Relaxed surfaces of Ni6Zn2C (P4/mmm)

Miller indices refer to the conventional cell with roughly a = 3.7 Å, c = 7.0 Å. A slab's termination, or an adsorbate's site, needn't be the most stable one. Unless it was free, the lattice is the bulk crystal's, which may come from another functional.

A (001) slab (2 C, 12 Ni and 4 Zn atoms, net moment 0.8 μB), relaxed in r2SCAN with the first 9 atoms held:
18
Lattice="3.7088 0 0 0 3.7088 0 0 0 26.0435" pbc="T T F"
Ni 0 0 10.273
Zn 1.854 1.854 10.292
C 0 0 12.112
Ni 1.854 0 12.112
Ni 0 1.854 12.112
Zn 1.854 1.854 13.932
Ni 0 0 13.951
Ni 1.854 0 15.583
Ni 0 1.854 15.583
Zn 1.854 1.854 6.954
Ni 0 0 7.109
Ni 1.854 0 8.615
Ni 0 1.854 8.615
Ni 0 0 17.203
Zn 1.854 1.854 17.219
Ni 1.854 0 18.923
Ni 0 1.854 18.923
C 0 0 19.101

A (100) slab (6 C, 36 Ni and 12 Zn atoms), relaxed in r2SCAN with the first 18 atoms held:
54
Lattice="3.7088 0 0 0 13.883 0 0 0 23.252" pbc="T T F"
Ni 0 0 10.699
Zn 1.854 1.82 10.699
Ni 0 3.471 10.699
Zn 1.854 5.122 10.699
Ni 0 6.942 10.699
Zn 1.854 8.761 10.699
Ni 0 10.412 10.699
Zn 1.854 12.063 10.699
C 0 0 12.553
Ni 1.854 0 12.553
Ni 0 1.839 12.553
Ni 1.854 3.471 12.553
Ni 0 5.103 12.553
C 0 6.942 12.553
Ni 1.854 6.942 12.553
Ni 0 8.78 12.553
Ni 1.854 10.412 12.553
Ni 0 12.044 12.553
Ni 0 0 7.012
Zn 1.854 1.8 7.009
Zn 1.854 5.141 7.009
Ni 0 6.942 7.012
Zn 1.854 8.742 7.009
Zn 1.854 12.083 7.009
Ni 0 3.471 7.161
Ni 0 10.412 7.161
C 0 0 8.792
Ni 1.854 3.471 8.849
C 0 6.942 8.792
Ni 1.854 10.412 8.849
Ni 1.854 0 8.896
Ni 0 1.826 8.87
Ni 0 5.115 8.87
Ni 1.854 6.942 8.896
Ni 0 8.768 8.87
Ni 0 12.057 8.87
Ni 0 0 14.423
Zn 1.854 1.784 14.381
Ni 0 3.471 14.389
Zn 1.854 5.158 14.381
Ni 0 6.942 14.423
Zn 1.854 8.725 14.381
Ni 0 10.412 14.389
Zn 1.854 12.099 14.381
Ni 1.854 3.471 16.12
Ni 1.854 10.412 16.12
Ni 1.854 0 16.177
Ni 0 1.822 16.19
Ni 0 5.119 16.19
Ni 1.854 6.942 16.177
Ni 0 8.764 16.19
Ni 0 12.061 16.19
C 0 0 16.415
C 0 6.942 16.415

A (112) slab (10 C, 60 Ni and 20 Zn atoms, net moment 2.4 μB), relaxed in r2SCAN:
90
Lattice="5.245 0 0 0 17.4006 0 0 0 24.4419" pbc="T T F"
C 0 5.655 7.135
Zn 0 11.202 7.933
Zn 0 2.365 7.956
Ni 1.228 4.703 8.003
Ni 4.017 4.703 8.003
Zn 2.623 15.552 7.983
Ni 1.318 0.243 8.145
Ni 3.927 0.243 8.145
Ni 2.623 2.326 8.077
Zn 2.623 6.941 8.069
Ni 0 7.028 8.141
Ni 2.623 11.091 8.088
Ni 1.223 13.476 8.105
Ni 4.022 13.476 8.105
Ni 1.307 9.052 8.152
Ni 3.938 9.052 8.152
Ni 0 15.618 8.202
C 2.623 12.698 8.937
C 2.623 3.902 8.963
Ni 0 0.875 10.089
Zn 2.623 0.9 10.133
Ni 1.316 3.174 10.117
Ni 3.929 3.174 10.117
Ni 2.623 5.369 10.139
Ni 0 9.59 10.101
Zn 2.623 9.612 10.147
Ni 1.334 11.848 10.125
Ni 3.911 11.848 10.125
Ni 1.342 16.152 10.129
Ni 3.903 16.152 10.129
Zn 0 5.378 10.185
Ni 1.329 7.474 10.156
Ni 3.916 7.474 10.156
Zn 0 14.055 10.198
Ni 2.623 14.073 10.201
C 0 2.369 11.151
C 0 11.091 11.154
Ni 1.317 1.585 12.212
Ni 3.929 1.585 12.212
Ni 1.311 5.936 12.221
Ni 3.934 5.936 12.221
Zn 0 8.044 12.19
Ni 2.623 8.032 12.182
Ni 1.306 10.287 12.23
Ni 3.939 10.287 12.23
Ni 1.311 14.636 12.221
Ni 3.934 14.636 12.221
Zn 0 16.744 12.166
Ni 2.623 16.727 12.168
Ni 0 3.84 12.26
Zn 2.623 3.828 12.252
Ni 0 12.545 12.274
Zn 2.623 12.528 12.275
C 2.623 0.78 13.288
C 2.623 9.502 13.291
Ni 0 15.2 14.241
Zn 2.623 15.217 14.243
Ni 1.288 0.024 14.317
Ni 3.957 0.024 14.317
Zn 0 2.259 14.294
Ni 2.623 2.282 14.341
Ni 1.293 4.398 14.286
Ni 3.952 4.398 14.286
Ni 0 6.502 14.303
Zn 2.623 6.493 14.257
Ni 1.306 8.698 14.324
Ni 3.939 8.698 14.324
Zn 0 10.972 14.309
Ni 1.28 13.12 14.313
Ni 3.965 13.12 14.313
Ni 2.623 10.996 14.353
C 0 7.969 15.479
C 0 16.574 15.505
Ni 2.623 13.654 16.24
Ni 1.315 2.819 16.289
Ni 3.93 2.819 16.289
Ni 2.623 4.844 16.3
Ni 1.304 11.629 16.297
Ni 3.941 11.629 16.297
Ni 1.399 15.797 16.336
Ni 3.846 15.797 16.336
Ni 0 0.78 16.354
Zn 0 4.931 16.373
Ni 1.394 7.169 16.439
Ni 3.851 7.169 16.439
Ni 0 9.546 16.364
Zn 2.623 0.67 16.508
Zn 2.623 9.507 16.486
Zn 0 13.721 16.459
C 2.623 6.217 17.306

A (101) slab (8 C, 48 Ni and 16 Zn atoms), relaxed in r2SCAN with the first 24 atoms held:
72
Lattice="3.7088 0 0 0 15.7404 0 0 0 27.0647" pbc="T T F"
Ni 0 0.44 11.897
C 0 4.375 11.897
Ni 1.854 4.375 11.897
Ni 0 8.31 11.897
C 0 12.245 11.897
Ni 1.854 12.245 11.897
Zn 1.854 1.896 12.675
Zn 1.854 9.766 12.675
Ni 0 5.996 12.763
Ni 0 13.866 12.763
Ni 0 3.501 13.532
Ni 1.854 7.436 13.532
Ni 0 11.371 13.532
Ni 1.854 15.306 13.532
Ni 0 1.005 14.301
Ni 0 8.875 14.301
Zn 1.854 5.106 14.39
Zn 1.854 12.976 14.39
C 0 2.627 15.168
Ni 1.854 2.627 15.168
Ni 0 6.562 15.168
C 0 10.497 15.168
Ni 1.854 10.497 15.168
Ni 0 14.432 15.168
Ni 0 7.359 7.186
Ni 0 15.229 7.186
Zn 1.854 0.81 7.864
Zn 1.854 8.68 7.864
Ni 0 4.352 7.967
Ni 0 12.222 7.967
C 0 6.097 8.439
C 0 13.967 8.439
Ni 1.854 6.081 8.671
Ni 1.854 13.952 8.671
Ni 0 2.034 8.758
Ni 0 9.904 8.758
Zn 1.854 3.554 9.361
Zn 1.854 11.424 9.361
Ni 0 7.639 9.566
Ni 0 15.509 9.566
Ni 1.854 1.262 10.294
Ni 0 5.228 10.254
Ni 1.854 9.132 10.294
Ni 0 13.098 10.254
Ni 0 2.747 11.05
Zn 1.854 6.813 11.129
Ni 0 10.617 11.05
Zn 1.854 14.684 11.129
Zn 1.854 0.169 15.956
Ni 0 4.26 16.011
Zn 1.854 8.039 15.956
Ni 0 12.131 16.011
Ni 0 1.717 16.792
Ni 1.854 5.737 16.779
Ni 0 9.588 16.792
Ni 1.854 13.607 16.779
Zn 1.854 3.361 17.547
Zn 1.854 11.232 17.547
Ni 0 7.209 17.641
Ni 0 15.079 17.641
Ni 1.854 0.916 18.426
Ni 0 4.897 18.394
Ni 1.854 8.786 18.426
Ni 0 12.767 18.394
C 0 0.9 18.605
C 0 8.77 18.605
Ni 0 2.613 19.15
Zn 1.854 6.369 19.132
Ni 0 10.483 19.15
Zn 1.854 14.239 19.132
Ni 1.854 4.041 19.817
Ni 1.854 11.911 19.817
